Relaxed surfaces of Nd3ON2 (P-3m1)

Miller indices refer to the conventional cell with roughly a = 3.7 Å, c = 17.6 Å. A slab's termination, or an adsorbate's site, needn't be the most stable one. Unless it was free, the lattice is the bulk crystal's, which may come from another functional.

A (0001) slab (4 N, 6 Nd and 2 O atoms), relaxed in r2SCAN:
12
Lattice="3.7066 0 0 -1.8533 3.21 0 0 0 30.8949" pbc="T T F"
Nd 0 2.14 7.791
N 1.853 1.07 8.864
Nd 0 0 10.716
N 0 2.14 11.858
Nd 1.853 1.07 13.8
O 0 2.14 14.617
O 1.853 1.07 16.278
Nd 0 2.14 17.095
N 1.853 1.07 19.037
Nd 0 0 20.179
N 0 2.14 22.031
Nd 1.853 1.07 23.103
